Relaxed structures from a DFT study of the reaction P (second layer) + Si (top layer) → P (top layer) + Si (second layer) (direct exchange between the top two layers; the two bonded atoms swap places directly, with no adatom or vacancy to help) on clean Si(001)-2×1, strained by +1.5% in its plane

They can include metastable forms and reference structures, such as a clean host or a free molecule. Learned potentials proposed many of the starting structures, and made any amorphous part.

A slab (H32PSi111, net moment 1 μB), relaxed in r2SCAN+rVV10 with the first 64 atoms held:
144
Lattice="15.6054 0 0 0 15.6054 0 0 0 22.5" pbc="T T F"
H 1.951 0.807 6
H 5.852 0.807 6
H 9.753 0.807 6
H 13.655 0.807 6
H 1.951 3.094 6
H 5.852 3.094 6
H 9.753 3.094 6
H 13.655 3.094 6
H 1.951 4.708 6
H 5.852 4.708 6
H 9.753 4.708 6
H 13.655 4.708 6
H 1.951 6.996 6
H 5.852 6.996 6
H 9.753 6.996 6
H 13.655 6.996 6
H 1.951 8.61 6
H 5.852 8.61 6
H 9.753 8.61 6
H 13.655 8.61 6
H 1.951 10.897 6
H 5.852 10.897 6
H 9.753 10.897 6
H 13.655 10.897 6
H 1.951 12.511 6
H 5.852 12.511 6
H 9.753 12.511 6
H 13.655 12.511 6
H 1.951 14.798 6
H 5.852 14.798 6
H 9.753 14.798 6
H 13.655 14.798 6
Si 1.951 1.951 6.955
Si 5.852 1.951 6.955
Si 9.753 1.951 6.955
Si 13.655 1.951 6.955
Si 1.951 5.852 6.955
Si 5.852 5.852 6.955
Si 9.753 5.852 6.955
Si 13.655 5.852 6.955
Si 1.951 9.753 6.955
Si 5.852 9.753 6.955
Si 9.753 9.753 6.955
Si 13.655 9.753 6.955
Si 1.951 13.655 6.955
Si 5.852 13.655 6.955
Si 9.753 13.655 6.955
Si 13.655 13.655 6.955
Si 0 1.951 8.3
Si 3.901 1.951 8.3
Si 7.803 1.951 8.3
Si 11.704 1.951 8.3
Si 0 5.852 8.3
Si 3.901 5.852 8.3
Si 7.803 5.852 8.3
Si 11.704 5.852 8.3
Si 0 9.753 8.3
Si 3.901 9.753 8.3
Si 7.803 9.753 8.3
Si 11.704 9.753 8.3
Si 0 13.655 8.3
Si 3.901 13.655 8.3
Si 7.803 13.655 8.3
Si 11.704 13.655 8.3
Si 7.745 -0.001 9.643
Si 11.712 0.001 9.649
Si 15.536 0 9.639
Si 3.96 3.903 9.634
Si 7.792 3.9 9.636
Si 11.756 3.904 9.647
Si 15.589 3.902 9.643
Si 3.921 7.799 9.645
Si 7.753 7.806 9.633
Si 11.726 7.802 9.643
Si 15.549 7.802 9.637
Si 3.963 11.704 9.637
Si 7.792 11.704 9.646
Si 11.758 11.704 9.646
Si 15.586 11.704 9.645
Si 3.911 15.603 9.643
Si 1.985 3.899 10.878
Si 9.769 3.894 10.901
Si 1.924 7.801 10.883
Si 9.726 7.839 10.883
Si 1.984 11.704 10.877
Si 9.781 11.715 10.9
Si 1.911 15.602 10.879
Si 9.719 15.602 10.899
Si 13.622 0.002 11.092
Si 5.885 3.878 11.068
Si 13.681 3.9 11.086
Si 5.843 7.816 11.081
Si 13.636 7.809 11.084
Si 5.879 11.704 11.081
Si 13.679 11.707 11.092
Si 5.82 15.59 11.08
Si 1.943 1.949 12.183
Si 9.739 1.946 12.208
Si 1.981 5.848 12.188
Si 9.784 5.88 12.151
Si 1.956 9.754 12.185
Si 9.757 9.771 12.206
Si 1.947 13.652 12.189
Si 9.748 13.659 12.207
Si 5.876 5.837 12.441
Si 5.83 1.935 12.467
Si 13.643 1.955 12.491
Si 13.669 5.858 12.467
Si 5.855 9.761 12.481
Si 13.655 9.753 12.489
Si 5.854 13.645 12.486
Si 13.646 13.658 12.49
P 7.967 5.892 13.589
Si 0.111 1.849 13.716
Si 7.874 1.817 13.703
Si 3.776 2.046 13.706
Si 11.572 2.053 13.721
Si 3.823 5.742 13.734
Si 11.595 5.785 13.692
Si 0.135 5.951 13.711
Si 0.123 9.65 13.711
Si 7.912 9.629 13.703
Si 3.79 9.86 13.708
Si 11.592 9.864 13.721
Si 3.785 13.545 13.712
Si 11.583 13.563 13.723
Si 7.915 13.731 13.721
Si 0.111 13.755 13.715
Si 8.807 3.867 14.28
Si 10.697 0.003 14.419
Si 1.008 3.897 14.438
Si 2.928 7.802 14.436
Si 10.72 7.815 14.404
Si 0.999 11.705 14.439
Si 8.797 11.672 14.417
Si 2.902 15.596 14.436
Si 3.241 3.888 15.138
Si 10.986 3.943 15.098
Si 8.448 7.716 15.091
Si 0.699 7.799 15.121
Si 3.228 11.702 15.132
Si 11.02 11.708 15.131
Si 0.675 15.604 15.127
Si 8.471 15.595 15.133

A slab (H32PSi111, net moment 1 μB), relaxed in r2SCAN+rVV10 with the first 64 atoms held:
144
Lattice="15.6054 0 0 0 15.6054 0 0 0 22.5" pbc="T T F"
H 1.951 0.807 6
H 5.852 0.807 6
H 9.753 0.807 6
H 13.655 0.807 6
H 1.951 3.094 6
H 5.852 3.094 6
H 9.753 3.094 6
H 13.655 3.094 6
H 1.951 4.708 6
H 5.852 4.708 6
H 9.753 4.708 6
H 13.655 4.708 6
H 1.951 6.996 6
H 5.852 6.996 6
H 9.753 6.996 6
H 13.655 6.996 6
H 1.951 8.61 6
H 5.852 8.61 6
H 9.753 8.61 6
H 13.655 8.61 6
H 1.951 10.897 6
H 5.852 10.897 6
H 9.753 10.897 6
H 13.655 10.897 6
H 1.951 12.511 6
H 5.852 12.511 6
H 9.753 12.511 6
H 13.655 12.511 6
H 1.951 14.798 6
H 5.852 14.798 6
H 9.753 14.798 6
H 13.655 14.798 6
Si 1.951 1.951 6.955
Si 5.852 1.951 6.955
Si 9.753 1.951 6.955
Si 13.655 1.951 6.955
Si 1.951 5.852 6.955
Si 5.852 5.852 6.955
Si 9.753 5.852 6.955
Si 13.655 5.852 6.955
Si 1.951 9.753 6.955
Si 5.852 9.753 6.955
Si 9.753 9.753 6.955
Si 13.655 9.753 6.955
Si 1.951 13.655 6.955
Si 5.852 13.655 6.955
Si 9.753 13.655 6.955
Si 13.655 13.655 6.955
Si 0 1.951 8.3
Si 3.901 1.951 8.3
Si 7.803 1.951 8.3
Si 11.704 1.951 8.3
Si 0 5.852 8.3
Si 3.901 5.852 8.3
Si 7.803 5.852 8.3
Si 11.704 5.852 8.3
Si 0 9.753 8.3
Si 3.901 9.753 8.3
Si 7.803 9.753 8.3
Si 11.704 9.753 8.3
Si 0 13.655 8.3
Si 3.901 13.655 8.3
Si 7.803 13.655 8.3
Si 11.704 13.655 8.3
Si 3.964 0 9.639
Si 7.787 0 9.644
Si 11.762 0 9.642
Si 15.587 0 9.647
Si 3.924 3.904 9.649
Si 7.746 3.902 9.644
Si 11.719 3.899 9.644
Si 15.544 3.901 9.639
Si 3.96 7.803 9.634
Si 7.779 7.803 9.635
Si 11.766 7.803 9.631
Si 15.592 7.803 9.645
Si 3.924 11.702 9.649
Si 7.746 11.703 9.643
Si 11.719 11.706 9.644
Si 15.544 11.704 9.639
Si 1.984 0 10.88
Si 9.781 0 10.885
Si 1.92 3.902 10.879
Si 9.727 3.893 10.889
Si 1.985 7.803 10.882
Si 9.782 7.803 10.858
Si 1.92 11.704 10.879
Si 9.727 11.712 10.889
Si 5.879 0 11.088
Si 13.677 0 11.094
Si 5.835 3.91 11.102
Si 13.626 3.897 11.087
Si 5.869 7.803 11.079
Si 13.677 7.803 11.082
Si 5.835 11.695 11.101
Si 13.626 11.709 11.087
Si 9.749 1.945 12.199
Si 1.948 1.951 12.187
Si 1.953 5.851 12.189
Si 9.734 5.86 12.156
Si 9.734 9.746 12.157
Si 1.953 9.754 12.189
Si 1.948 13.654 12.186
Si 9.749 13.661 12.198
Si 5.848 1.951 12.487
Si 13.648 1.951 12.496
Si 5.863 5.873 12.497
Si 13.664 5.855 12.477
Si 5.863 9.732 12.497
Si 13.664 9.751 12.476
Si 5.849 13.655 12.487
Si 13.648 13.655 12.496
Si 3.782 1.849 13.715
Si 11.579 1.837 13.729
Si 0.115 2.054 13.717
Si 7.908 2.061 13.721
Si 0.119 5.747 13.717
Si 7.964 5.883 13.681
Si 11.575 5.878 13.669
Si 3.788 5.959 13.718
Si 3.788 9.647 13.718
Si 7.964 9.723 13.682
Si 11.575 9.728 13.67
Si 0.119 9.858 13.717
Si 7.909 13.544 13.72
Si 0.116 13.551 13.716
Si 3.781 13.758 13.714
Si 11.578 13.769 13.728
Si 0.997 0 14.441
Si 2.905 3.905 14.442
Si 10.663 3.871 14.435
Si 0.993 7.802 14.443
Si 2.906 11.702 14.441
Si 10.661 11.734 14.435
Si 8.79 0 14.46
Si 10.733 7.803 14.761
P 8.44 7.803 14.91
Si 3.225 0.001 15.129
Si 11.018 0 15.141
Si 0.675 3.9 15.134
Si 8.447 3.969 15.054
Si 3.219 7.803 15.13
Si 8.447 11.636 15.056
Si 0.676 11.705 15.133

A slab (H32PSi111, net moment 1 μB), relaxed in r2SCAN+rVV10 with the first 64 atoms held:
144
Lattice="15.6054 0 0 0 15.6054 0 0 0 22.5" pbc="T T F"
H 1.951 0.807 6
H 5.852 0.807 6
H 9.753 0.807 6
H 13.655 0.807 6
H 1.951 3.094 6
H 5.852 3.094 6
H 9.753 3.094 6
H 13.655 3.094 6
H 1.951 4.708 6
H 5.852 4.708 6
H 9.753 4.708 6
H 13.655 4.708 6
H 1.951 6.996 6
H 5.852 6.996 6
H 9.753 6.996 6
H 13.655 6.996 6
H 1.951 8.61 6
H 5.852 8.61 6
H 9.753 8.61 6
H 13.655 8.61 6
H 1.951 10.897 6
H 5.852 10.897 6
H 9.753 10.897 6
H 13.655 10.897 6
H 1.951 12.511 6
H 5.852 12.511 6
H 9.753 12.511 6
H 13.655 12.511 6
H 1.951 14.798 6
H 5.852 14.798 6
H 9.753 14.798 6
H 13.655 14.798 6
Si 1.951 1.951 6.955
Si 5.852 1.951 6.955
Si 9.753 1.951 6.955
Si 13.655 1.951 6.955
Si 1.951 5.852 6.955
Si 5.852 5.852 6.955
Si 9.753 5.852 6.955
Si 13.655 5.852 6.955
Si 1.951 9.753 6.955
Si 5.852 9.753 6.955
Si 9.753 9.753 6.955
Si 13.655 9.753 6.955
Si 1.951 13.655 6.955
Si 5.852 13.655 6.955
Si 9.753 13.655 6.955
Si 13.655 13.655 6.955
Si 0 1.951 8.3
Si 3.901 1.951 8.3
Si 7.803 1.951 8.3
Si 11.704 1.951 8.3
Si 0 5.852 8.3
Si 3.901 5.852 8.3
Si 7.803 5.852 8.3
Si 11.704 5.852 8.3
Si 0 9.753 8.3
Si 3.901 9.753 8.3
Si 7.803 9.753 8.3
Si 11.704 9.753 8.3
Si 0 13.655 8.3
Si 3.901 13.655 8.3
Si 7.803 13.655 8.3
Si 11.704 13.655 8.3
Si 3.965 0.002 9.64
Si 7.785 0 9.643
Si 11.76 -0.001 9.643
Si 15.587 0.001 9.645
Si 3.913 3.901 9.64
Si 7.748 3.901 9.636
Si 11.732 3.901 9.633
Si 15.544 3.901 9.638
Si 3.965 7.801 9.64
Si 7.786 7.803 9.643
Si 11.76 7.804 9.644
Si 15.588 7.802 9.646
Si 3.918 11.704 9.646
Si 7.746 11.704 9.644
Si 11.715 11.704 9.647
Si 15.541 11.704 9.638
Si 1.984 0 10.879
Si 1.917 3.902 10.881
Si 9.739 3.901 10.866
Si 1.984 7.804 10.879
Si 9.777 7.822 10.889
Si 1.916 11.705 10.878
Si 9.722 11.703 10.897
Si 9.777 15.585 10.888
Si 5.882 0 11.091
Si 5.824 3.901 11.074
Si 13.631 3.902 11.086
Si 5.882 7.803 11.091
Si 13.678 7.805 11.092
Si 5.827 11.704 11.091
Si 13.626 11.704 11.087
Si 13.678 15.603 11.092
Si 9.775 1.947 12.151
Si 1.951 1.95 12.187
Si 1.953 5.853 12.185
Si 9.776 5.854 12.152
Si 1.949 9.755 12.186
Si 9.744 9.759 12.209
Si 9.746 13.648 12.206
Si 1.949 13.655 12.186
Si 5.844 1.963 12.479
Si 13.655 1.956 12.484
Si 5.845 5.839 12.478
Si 13.657 5.847 12.485
Si 5.853 9.752 12.489
Si 13.652 9.757 12.488
Si 5.852 13.657 12.491
Si 13.651 13.651 12.488
Si 7.949 2.037 13.644
Si 7.95 5.764 13.643
Si 3.782 1.849 13.72
Si 11.575 1.836 13.693
Si 0.117 2.052 13.715
Si 0.119 5.75 13.715
Si 3.784 5.954 13.718
Si 11.576 5.969 13.694
Si 3.784 9.653 13.712
Si 11.585 9.666 13.717
Si 7.91 9.847 13.728
Si 0.116 9.859 13.714
Si 0.115 13.549 13.714
Si 7.913 13.56 13.725
Si 11.586 13.742 13.716
Si 3.782 13.759 13.713
Si 8.802 0 14.443
Si 2.901 3.902 14.444
Si 10.772 3.903 14.402
Si 0.997 7.805 14.441
Si 8.799 7.802 14.444
Si 2.9 11.705 14.439
Si 10.693 11.705 14.425
Si 0.993 15.603 14.441
P 8.549 3.901 14.908
Si 3.222 -0.001 15.13
Si 0.673 3.901 15.129
Si 3.227 7.806 15.127
Si 11.024 7.808 15.112
Si 0.672 11.704 15.134
Si 8.471 11.704 15.136
Si 11.026 15.602 15.111

A slab (H32PSi111, net moment 1 μB), relaxed in r2SCAN+rVV10 with the first 64 atoms held:
144
Lattice="15.6054 0 0 0 15.6054 0 0 0 22.5" pbc="T T F"
H 1.951 0.807 6
H 5.852 0.807 6
H 9.753 0.807 6
H 13.655 0.807 6
H 1.951 3.094 6
H 5.852 3.094 6
H 9.753 3.094 6
H 13.655 3.094 6
H 1.951 4.708 6
H 5.852 4.708 6
H 9.753 4.708 6
H 13.655 4.708 6
H 1.951 6.996 6
H 5.852 6.996 6
H 9.753 6.996 6
H 13.655 6.996 6
H 1.951 8.61 6
H 5.852 8.61 6
H 9.753 8.61 6
H 13.655 8.61 6
H 1.951 10.897 6
H 5.852 10.897 6
H 9.753 10.897 6
H 13.655 10.897 6
H 1.951 12.511 6
H 5.852 12.511 6
H 9.753 12.511 6
H 13.655 12.511 6
H 1.951 14.798 6
H 5.852 14.798 6
H 9.753 14.798 6
H 13.655 14.798 6
Si 1.951 1.951 6.955
Si 5.852 1.951 6.955
Si 9.753 1.951 6.955
Si 13.655 1.951 6.955
Si 1.951 5.852 6.955
Si 5.852 5.852 6.955
Si 9.753 5.852 6.955
Si 13.655 5.852 6.955
Si 1.951 9.753 6.955
Si 5.852 9.753 6.955
Si 9.753 9.753 6.955
Si 13.655 9.753 6.955
Si 1.951 13.655 6.955
Si 5.852 13.655 6.955
Si 9.753 13.655 6.955
Si 13.655 13.655 6.955
Si 0 1.951 8.3
Si 3.901 1.951 8.3
Si 7.803 1.951 8.3
Si 11.704 1.951 8.3
Si 0 5.852 8.3
Si 3.901 5.852 8.3
Si 7.803 5.852 8.3
Si 11.704 5.852 8.3
Si 0 9.753 8.3
Si 3.901 9.753 8.3
Si 7.803 9.753 8.3
Si 11.704 9.753 8.3
Si 0 13.655 8.3
Si 3.901 13.655 8.3
Si 7.803 13.655 8.3
Si 11.704 13.655 8.3
Si 3.963 0 9.637
Si 7.79 -0.001 9.646
Si 11.758 0 9.645
Si 15.587 0 9.646
Si 3.922 3.907 9.643
Si 7.753 3.898 9.634
Si 11.725 3.903 9.643
Si 15.55 3.902 9.637
Si 3.959 7.802 9.634
Si 7.791 7.804 9.636
Si 11.754 7.8 9.648
Si 15.589 7.804 9.644
Si 3.913 11.705 9.642
Si 7.746 11.704 9.643
Si 11.713 11.704 9.648
Si 15.537 11.703 9.64
Si 1.984 0.003 10.878
Si 1.926 3.907 10.882
Si 9.727 3.863 10.884
Si 1.985 7.81 10.876
Si 9.768 7.806 10.902
Si 1.912 11.711 10.877
Si 9.72 11.702 10.896
Si 9.78 15.592 10.898
Si 5.879 -0.001 11.082
Si 13.678 -0.001 11.091
Si 5.843 3.886 11.081
Si 13.636 3.895 11.083
Si 5.885 7.824 11.068
Si 13.679 7.805 11.086
Si 5.821 11.72 11.08
Si 13.622 11.704 11.091
Si 9.755 1.929 12.207
Si 1.955 1.954 12.185
Si 9.785 5.821 12.153
Si 1.984 5.861 12.184
Si 1.94 9.76 12.183
Si 9.738 9.755 12.206
Si 9.748 13.645 12.202
Si 1.947 13.66 12.188
Si 5.873 5.865 12.44
Si 5.854 1.942 12.482
Si 13.654 1.953 12.487
Si 13.667 5.846 12.466
Si 5.831 9.768 12.465
Si 13.64 9.751 12.488
Si 5.855 13.663 12.486
Si 13.645 13.652 12.489
P 7.965 5.808 13.589
Si 3.789 1.842 13.71
Si 11.589 1.846 13.717
Si 0.12 2.052 13.707
Si 7.911 2.074 13.706
Si 0.137 5.754 13.703
Si 11.597 5.924 13.692
Si 3.822 5.961 13.733
Si 3.777 9.66 13.703
Si 11.569 9.653 13.719
Si 0.107 9.855 13.713
Si 7.874 9.881 13.7
Si 0.111 13.551 13.715
Si 7.917 13.576 13.716
Si 11.581 13.748 13.717
Si 3.786 13.764 13.709
Si 8.805 7.831 14.282
Si 8.795 0.032 14.414
Si 2.927 3.901 14.439
Si 10.722 3.895 14.409
Si 1.005 7.809 14.439
Si 2.896 11.713 14.431
Si 10.693 11.704 14.416
Si 0.995 15.601 14.441
Si 3.224 0 15.128
Si 0.697 3.905 15.112
Si 8.449 3.987 15.093
Si 3.237 7.818 15.127
Si 10.984 7.764 15.097
Si 0.67 11.701 15.131
Si 8.469 11.712 15.126
Si 11.017 15.604 15.12
